Relaxed structures: amorphous Sn59Zn25Mg10W6 oxide

A learned potential made each cell by melting and quenching, and DFT then relaxed it at 0 K.

A cell of the glass, with its volume free (Mg4O63Sn22W2Zn9), relaxed in r2SCAN+rVV10:
100
Lattice="10.6967 0 0 0 10.6967 0 0 0 10.6967" pbc="T T T"
Sn 2.35 3.521 0.008
O 8.232 5.173 0.199
O 10.328 8.115 0.167
O 2.406 1.501 0.319
Mg 6.274 4.547 0.419
Sn 8.65 7.069 0.819
Sn 6.549 10.025 0.834
O 10.004 2.868 0.942
O 4.267 3.455 0.864
O 10.655 5.501 0.928
O 2.65 8.075 0.929
Sn 9.797 0.858 0.984
Sn 4.656 7.257 1.092
Sn 4.148 1.401 1.405
O 8.131 8.924 1.538
O 6.628 6.419 1.605
O 1.873 3.887 1.946
O 6.475 3.684 2.223
O 5.543 8.76 2.158
O 3.512 10.421 2.24
O 0.381 10.548 2.225
O 6.045 0.658 2.462
Sn 10.666 4.055 2.545
O 4.02 5.993 2.52
Sn 1.969 9.29 2.706
O 8.813 1.028 2.779
Sn 3.703 4.027 2.813
O 8.796 6.755 3.034
O 0.98 7.631 3.122
O 3.848 2.131 3.216
Sn 7.281 5.326 3.171
Zn 7.889 8.588 3.377
Sn 7.187 2.182 3.474
O 8.628 3.843 3.569
Sn 4.892 9.866 3.727
O 0.262 2.611 3.915
O 3.409 8.495 3.899
Sn 10.533 0.7 4.043
O 0.198 5.247 4.109
Zn 2.755 6.674 4.114
Sn 10.355 7.164 4.528
O 3.153 4.74 4.612
O 6.558 9.102 4.648
O 1.58 10.557 4.576
O 5.783 3.315 4.679
O 9.383 9.036 4.656
O 6.408 6.001 4.797
O 7.088 0.948 5.059
Zn 9.752 3.906 5.271
O 4.441 0.046 5.45
Sn 4.885 4.891 5.576
O 9.658 0.818 5.767
Zn 5.324 1.752 5.788
Zn 5.969 7.675 5.848
O 4.189 6.838 5.896
O 1.408 6.99 5.869
Sn 8.151 10.125 6.05
O 9.512 6.225 6.103
O 3.287 2.334 6.218
Sn 2.633 0.391 6.279
O 8.102 3.588 6.405
O 2.568 9.124 6.736
O 0.229 3.663 6.795
O 7.371 8.331 6.995
Mg 0.519 5.592 7.068
W 2.776 7.434 7.205
O 5.324 4.565 7.431
Mg 9.833 1.846 7.464
O 6.176 2.097 7.491
Sn 2.029 3.21 7.499
O 2.541 5.325 7.483
O 1.197 1.23 7.557
Sn 8.807 7.02 7.809
O 10.034 8.603 7.777
O 8.453 0.199 7.906
W 7.101 3.663 7.927
O 7.39 5.629 8.202
O 4.419 7.743 8.152
O 3.581 0.317 8.353
O 8.79 3.072 8.773
O 10.278 5.889 8.833
O 1.82 7.585 8.751
Zn 4.023 5.159 8.904
Mg 4.97 1.866 9.03
O 3.445 3.175 8.972
Zn 6.182 7.152 9.032
Zn 4.367 9.511 9.08
Sn 9.275 9.644 9.273
Zn 1.841 0.629 9.366
O 0.833 3.364 9.396
O 6.341 3.357 9.616
O 8.039 7.899 9.632
O 0.022 0.191 10.002
Sn 9.802 4.277 10.017
O 5.153 5.987 10.25
O 5.528 8.675 10.338
O 2.541 5.492 10.367
O 8.182 0.201 10.625
O 5.263 0.656 10.6
Sn 1.22 6.931 10.623

A cell of the glass, with its volume free (Mg4O63Sn22W2Zn9), relaxed in r2SCAN+rVV10:
100
Lattice="10.7825 0 0 0 10.7825 0 0 0 10.7825" pbc="T T T"
O 3.686 1.406 0.095
Sn 6.392 4.817 0.175
Sn 4.325 7.912 0.539
Sn 7.432 9.07 0.516
Sn 5.579 1.702 0.569
O 9.9 1.004 0.706
Mg 9.362 5.683 0.713
Sn 8.583 2.563 0.905
O 2.083 4.66 0.899
Sn 2.414 10.712 0.859
Zn 2.706 2.895 0.99
O 6.234 10.559 1.054
O 4.97 5.954 1.18
O 6.696 3.22 1.456
O 7.539 5.94 1.508
O 2.638 7.313 1.511
Mg 0.693 8.006 1.495
O 9.97 3.896 1.641
O 8.925 8.672 1.776
O 1.716 1.51 1.886
O 10.637 6.289 2.094
O 5.893 8.248 2.095
O 4.094 3.714 2.225
O 3.611 9.796 2.289
O 0.936 9.896 2.252
Sn 3.187 5.534 2.364
Sn 10.682 1.042 2.649
O 5.204 1.356 2.606
O 8.694 1.813 2.845
Sn 6.283 6.255 3.044
Sn 5.45 10.151 2.951
W 0.041 4.675 3.155
O 0.48 2.816 3.714
O 1.67 5.254 3.686
Sn 8.783 8.917 3.725
Sn 5.051 2.964 3.785
Zn 2.392 9.912 3.793
O 7.312 10.269 3.791
O 4.399 6.278 3.852
O 6.421 4.437 4.116
O 9.834 10.72 4.173
O 7.429 7.351 4.331
O 9.691 5.143 4.404
O 3.191 0.761 4.644
Sn 8.072 1.133 4.754
O 3.47 3.52 4.882
O 5.029 9.631 4.877
O 6.002 1.714 5.141
O 1.767 8.853 5.202
Sn 2.002 2.214 5.424
O 9.683 8.374 5.35
Zn 6.135 8.221 5.606
Zn 4.009 5.297 5.673
Mg 9.186 6.544 5.699
O 8.61 2.673 5.834
Zn 7.045 3.96 6.042
Zn 0.187 9.816 6.007
O 0.638 0.914 6.145
Sn 4.63 0.458 6.185
O 0.851 3.579 6.315
O 2.355 6.099 6.419
O 4.743 7.129 6.582
Sn 2.911 8.037 6.569
O 7.755 0.185 6.656
O 5.261 4.326 6.868
O 7.977 5.561 6.854
Zn 10.242 2.288 6.963
O 3.289 1.767 7.089
O 10.32 6.322 7.315
O 6.993 8.144 7.334
O 3.962 9.722 7.312
Sn 1.181 4.994 7.628
Zn 8.323 9.377 7.664
O 10.208 9.405 7.933
O 5.603 1.346 7.983
O 7.582 3.466 8.12
O 1.813 8.483 8.132
Sn 4.43 3.094 8.163
Sn 7.603 1.49 8.273
O 10.15 4.009 8.393
Sn 5.668 7.161 8.424
W 8.668 5.036 8.477
O 9.575 1.329 8.59
O 2.747 4.067 8.625
Sn 0.097 7.649 8.825
Mg 2.708 10.115 8.761
O 6.73 5.677 9.175
O 1.109 6.026 9.374
O 4.034 6.808 9.54
O 9.185 6.502 9.62
O 8.336 9.851 9.722
Sn 10.261 10.603 9.775
O 1.402 0.314 9.868
O 5.15 3.432 10.07
Zn 2.789 5.415 10.069
O 6.061 8.196 10.184
O 7.335 1.591 10.305
O 8.386 4.227 10.423
O 0.086 8.717 10.529
O 3.433 9.448 10.455

A cell of the glass, with its volume free (Mg3O63Sn21W3Zn9), relaxed in r2SCAN+rVV10:
99
Lattice="10.6826 0 0 0 10.6826 0 0 0 10.6826" pbc="T T T"
Zn 0.787 7.74 0.061
O 4.155 2.151 0.256
W 0.61 4.328 0.294
O 4.271 5.583 0.274
Zn 2.234 1.478 0.445
O 3.177 10.328 0.373
O 9.921 8.586 0.843
O 7.176 8.413 0.948
Zn 4.015 3.92 1.073
O 0.47 5.91 1.136
O 2 3.593 1.178
Sn 7.997 2.25 1.314
Sn 4.938 0.106 1.358
Sn 4.065 7.22 1.467
O 10.121 3.243 1.614
O 2.014 8.1 1.695
O 1.022 0.786 1.764
O 8.661 6.251 1.901
W 8.64 7.985 1.909
O 6.5 1.051 2.271
Mg 2.228 10.011 2.265
O 4.619 9.039 2.401
O 7.709 3.753 2.608
O 8.975 1.091 2.731
O 3.047 5.948 2.707
O 3.648 0.834 2.775
O 4.844 3.577 2.829
O 5.638 6.6 2.758
Sn 0.095 1.919 3.042
Sn 1.228 6.784 3.087
Zn 9.255 4.759 3.436
O 10.124 7.805 3.438
Sn 6.287 4.84 3.468
O 7.865 8.974 3.457
Sn 3.626 2.439 3.912
O 0.428 5.105 3.851
Mg 5.792 8.485 3.913
Sn 7.467 0.56 4.005
O 1.268 9.806 3.971
O 1.667 2.389 4.228
O 7.811 5.717 4.469
Zn 3.776 6.221 4.516
O 2.21 7.497 4.742
O 9.982 2.943 4.788
O 3.121 4.367 4.951
Sn 9.316 8.751 5.008
O 6.151 10.164 5.035
O 9.116 0.053 5.182
O 7.358 2.104 5.245
O 5.265 7.246 5.361
Sn 1.027 3.981 5.535
O 3.727 9.705 5.488
O 5.739 4.624 5.566
W 1.938 9.318 5.554
O 4.461 1.997 5.682
Sn 6.881 6.235 6.217
Sn 8.978 1.811 6.335
O 8.116 7.861 6.27
O 0.152 8.746 6.276
O 1.644 0.27 6.352
Sn 5.049 0.193 6.604
Sn 4.195 3.888 6.665
O 0.534 5.535 6.654
Mg 4.332 7.661 7.005
O 2.344 3.236 7.093
O 2.433 8.23 7.223
O 0.035 2.381 7.268
O 3.478 5.738 7.476
O 8.211 5.511 7.561
O 6.447 0.943 7.841
Sn 1.84 1.492 7.924
O 9.366 0.336 8.03
O 8.264 2.795 8.038
Sn 1.586 6.502 8.013
O 5.819 6.762 8.027
Zn 9.011 7.258 7.965
O 4.774 9.326 7.976
Zn 10.628 9.498 8.146
O 3.815 1.12 8.223
O 5.306 3.759 8.394
O 10.668 7.574 8.804
O 7.989 8.68 8.947
O 1.514 10.374 8.941
Sn 7.678 4.395 9.139
Zn 4.551 5.559 9.13
Zn 7.665 10.565 9.138
Sn 9.791 2.034 9.176
Sn 3.245 9.309 9.295
Sn 5.41 1.894 9.361
O 1.382 4.995 9.497
O 1.044 2.263 9.742
O 2.41 7.501 9.688
Sn 6.539 7.69 9.76
O 9.593 3.985 9.98
O 5.986 0.183 10.337
O 7.152 5.884 10.281
O 4.752 8.207 10.445
O 6.833 3.036 10.459
O 8.76 1.069 10.566

A cell of the glass, with its volume free (Mg4O64Sn22W2Zn10), relaxed in r2SCAN+rVV10:
102
Lattice="10.861 0 0 0 10.861 0 0 0 10.861" pbc="T T T"
O 4.659 1.112 0.297
O 2.656 3.759 0.392
Sn 4.413 10.009 0.513
Zn 8.507 1.517 0.609
Zn 0.162 3.329 0.616
Sn 10.603 8.423 0.582
O 3.47 8.189 0.654
O 10.301 1.682 1
O 7.142 6.406 1.027
O 8.67 8.968 1.116
O 4.613 5.636 1.232
Sn 8.811 5.358 1.401
O 6.015 8.791 1.478
Zn 0.528 0.272 1.625
O 10.262 6.724 1.621
Sn 5.827 4.015 1.692
Zn 2.797 5.004 1.923
O 7.618 0.587 1.992
O 7.809 3.687 2.142
O 0.032 4.247 2.299
O 0.565 9.22 2.303
O 3.538 10.442 2.295
Sn 5.572 6.96 2.543
O 5.045 2.486 2.625
O 2.035 6.615 2.635
Mg 2.554 8.56 2.613
Mg 3.279 1.613 2.739
Sn 7.557 9.575 2.716
O 1.319 1.178 3.201
O 2.686 3.538 3.237
Sn 0.298 6.084 3.344
Zn 6.626 1.504 3.352
O 5.886 5.101 3.456
O 8.949 5.66 3.491
O 7.074 7.726 3.637
O 4.237 7.958 3.677
Sn 0.784 3.066 3.875
O 6.344 10.542 4.045
Zn 4.46 10.253 4.089
Zn 10.788 9.293 4.214
Sn 7.967 4.058 4.33
Zn 4.663 3.572 4.362
O 8.744 9.362 4.411
O 9.571 2.787 4.611
O 2.19 9.215 4.709
O 3.638 1.118 4.785
O 6.599 2.765 4.792
O 0.546 4.814 4.834
O 10.568 7.407 4.769
Sn 8.562 7.28 4.921
Sn 1.87 0.313 5.299
O 10.775 10.801 5.418
O 7.813 5.528 5.745
Sn 3.65 7.965 5.697
Zn 7.318 10.37 5.666
O 1.09 2.262 5.758
O 4.631 9.656 6.024
O 3.956 3.652 6.064
O 2.559 6.415 6.229
O 5.2 6.659 6.233
Sn 10.078 1.663 6.3
O 8.192 1.066 6.566
Mg 0.982 5.388 6.551
Mg 3.826 1.877 6.811
O 8.458 7.656 6.974
Sn 3.884 5.216 7.24
O 2.418 0.415 7.264
Sn 6.828 6.299 7.41
O 6.896 9.803 7.448
O 9.958 3.319 7.774
O 1.994 4.244 7.785
O 0.667 9.019 7.824
O 10.579 6.023 7.891
O 3.785 8.168 7.944
O 5.198 0.993 7.984
Sn 4.926 9.852 8.049
O 5.65 4.802 8.075
O 10.254 0.689 8.158
Sn 8.242 0.171 8.38
Sn 9.996 7.946 8.389
O 8.125 5.175 8.497
Sn 1.212 10.736 8.833
O 3.927 3.005 8.875
W 9.756 4.66 8.904
O 6.312 7.111 9.238
O 3.391 5.819 9.3
O 8.776 9.381 9.351
O 1.529 1.876 9.534
W 2.259 3.508 9.495
O 3.106 9.999 9.598
O 7.538 1.456 9.746
Sn 5.548 2.017 9.675
Sn 2.797 7.773 9.657
O 0.589 4.468 9.922
O 5.852 9.656 9.929
Zn 5.286 5.523 9.97
O 9.216 7.09 10.086
O 0.888 7.496 10.051
Sn 7.374 8.198 10.531
O 6.012 3.737 10.612
O 9.144 4.176 10.665
O 0.468 10.188 10.671

A cell of the glass, with its volume free (Mg4O63Sn22W2Zn9), relaxed in r2SCAN+rVV10:
100
Lattice="10.7927 0 0 0 10.7927 0 0 0 10.7927" pbc="T T T"
Sn 5.622 0.572 0.07
Sn 3.003 3 0.215
Zn 8.669 1.271 0.254
O 9.732 10.16 0.321
O 1.855 9.486 0.35
O 1.046 3.562 0.626
W 2.389 7.467 0.687
O 9.189 5.325 1.012
Sn 6.133 7.462 0.956
O 3.005 5.871 1.104
O 0.653 7.225 1.182
O 7.19 0.442 1.36
O 4.165 0.542 1.465
O 0.971 0.887 1.488
O 5.889 5.528 1.596
O 9.012 2.529 1.829
Sn 7.523 4.301 1.791
O 3.409 3.156 2.149
O 3.211 8.391 2.104
Sn 2.467 10.346 2.087
Sn 0.293 2.646 2.215
Mg 9.959 9.612 2.222
O 6.344 2.834 2.423
Zn 4.116 4.896 2.53
Sn 10.321 6.136 2.483
O 6.403 7.944 2.844
O 9.328 7.849 2.935
Sn 7.624 1.358 3.094
Mg 4.584 1.859 3.145
O 0.026 4.36 3.116
O 0.82 9.814 3.388
O 9.1 0.078 3.466
O 8.36 5.327 3.465
O 3.252 0.308 3.814
O 3.618 6.009 3.981
O 0.756 6.607 4.036
Zn 4.903 7.325 4.143
O 0.174 2.1 4.155
Sn 7.827 7.217 4.21
O 6.078 0.766 4.322
Mg 9.478 3.894 4.504
O 8.011 2.652 4.638
Zn 0.376 8.297 4.661
O 4.713 9.091 4.783
Sn 10.502 0.33 4.911
O 4.83 3.023 4.877
O 2.008 3.938 5.161
O 7.778 9.097 5.151
Sn 2.143 5.935 5.319
O 6.307 6.528 5.312
W 3.024 10.044 5.339
O 2.35 8.376 5.437
Sn 6.139 10.022 5.747
O 1.603 0.212 5.822
O 9.14 7.031 5.81
Sn 6.492 2.426 5.895
O 10.36 9.423 5.948
Zn 0.643 2.803 6.243
O 10.195 4.272 6.2
Sn 3.516 3.358 6.357
O 9.969 1.416 6.546
O 4.139 10.631 6.675
O 7.063 0.678 6.754
O 3.52 5.32 6.819
O 1.085 6.618 6.958
Sn 8.772 8.736 6.966
Zn 6.236 6.399 7.219
O 2.195 2.272 7.322
Sn 9.989 5.865 7.264
O 5.097 2.677 7.452
O 6.629 8.755 7.481
O 7.668 3.09 7.575
O 4.361 7.532 7.811
Sn 8.637 1.295 8.023
O 8.011 5.877 8
Zn 1.024 8.247 8.171
Zn 2.857 0.672 8.274
O 9.85 7.718 8.428
O 8.831 10.138 8.414
O 1.325 10.103 8.516
O 5.5 5.23 8.791
Sn 3.579 5.919 8.76
Sn 5.178 8.877 8.975
Sn 6.2 3.321 9.06
O 10.326 4.926 9.072
O 4.435 10.665 9.316
Zn 0.547 3.347 9.533
O 2.732 4.27 9.46
O 7.171 1.424 9.615
O 10.058 1.693 9.567
O 2.165 7.224 9.592
O 2.083 1.562 9.918
Sn 8.622 5.611 9.886
Mg 8.481 9.073 10.027
Sn 0.647 0.119 10.22
O 4.92 2.513 10.435
O 7.475 4.051 10.478
O 6.438 9.383 10.524
O 7.779 7.291 10.597
O 4.507 7.596 10.564

A cell of the glass, with its volume free (Mg3O63Sn22W2Zn10), relaxed in r2SCAN+rVV10:
100
Lattice="10.8089 0 0 0 10.8089 0 0 0 10.8089" pbc="T T T"
Zn 8.771 2.818 0.04
Sn 8.102 10.141 0.171
O 9.206 6.589 0.492
O 6.027 5.735 0.722
O 0.616 8.839 0.678
O 3.442 10.26 0.787
Zn 0.192 0.643 0.879
O 7.106 8.483 0.851
Sn 5.128 9.212 0.914
O 1.97 6.027 1.089
Sn 3.994 6.097 1.232
Sn 3.184 1.377 1.441
O 10.327 2.512 1.403
Sn 0.773 4.207 1.371
O 5.163 1.821 1.501
O 9.37 10.636 1.63
O 7.705 2.212 1.76
Sn 6.195 3.669 1.827
Sn 7.611 6.715 1.769
Sn 10.634 7.35 1.825
Zn 2.187 9.176 1.982
O 2.3 3.155 2.095
O 1.58 0.384 2.21
O 3.958 7.894 2.203
O 4.457 4.601 2.589
O 7.653 4.859 2.679
O 10.76 5.448 2.686
O 5.515 9.869 2.808
Sn 9.067 1.386 2.924
O 6.137 7.056 3.043
O 8.957 7.594 3.011
O 1.099 8.096 3.174
Sn 5.711 0.977 3.427
O 3.684 1.52 3.54
O 6.09 3.013 3.835
O 7.603 0.539 3.983
Sn 3.249 3.524 3.981
Zn 1.862 0.673 4.104
W 5.108 8.077 4.15
O 9.248 3.015 4.203
Zn 1.007 6.454 4.223
O 10.459 0.661 4.308
Sn 7.611 4.131 4.571
O 3.71 9.232 4.624
O 2.392 5.219 4.668
O 1.628 2.529 4.822
Mg 8.656 7.535 5.004
O 6.483 8.663 5.097
O 4.619 6.691 5.194
O 5.376 0.715 5.416
O 10.564 7.142 5.514
Sn 10.643 2.478 5.573
O 7.948 5.748 5.674
O 1.626 10.457 5.723
Mg 7.069 10.468 5.655
O 4.212 3.669 5.885
Sn 10.478 10.121 5.941
O 8.688 9.335 6.033
O 7.227 3.302 6.432
Sn 3.362 5.557 6.43
O 10.194 4.069 6.61
O 2.423 7.455 6.568
Sn 3.065 9.356 6.554
Sn 5.472 2.128 6.772
O 10.032 1.059 6.878
Sn 0.551 6.919 7.321
O 7.129 0.587 7.441
O 4.831 9.134 7.357
Sn 8.421 4.753 7.473
O 0.083 8.964 7.543
O 3.772 1.095 7.625
O 1.746 5.182 7.666
O 1.354 2.279 7.964
O 4.653 5.91 7.981
Zn 8.093 9.706 7.975
Zn 8.625 1.636 8.129
O 9.708 6.15 8.206
Mg 0.254 3.884 8.434
O 2.339 10.001 8.432
O 5.475 2.821 8.615
Sn 5.336 7.717 8.563
O 7.201 8.19 8.661
W 2.38 1.11 8.786
O 7.148 5.596 8.791
O 9.085 3.38 8.889
O 1.246 7.337 9.204
Sn 5.582 4.636 9.513
Zn 8.606 7.101 9.513
Sn 0.613 9.205 9.51
O 9.304 9.247 9.618
Zn 2.051 5.657 9.792
O 0.832 0.391 9.899
O 8.319 1.076 10.004
Zn 6.219 1.578 10.04
O 0.739 4.238 10.243
O 3.056 1.907 10.26
O 3.816 4.872 10.391
O 4.517 7.769 10.38
O 6.134 10.542 10.546
O 6.687 3.421 10.696
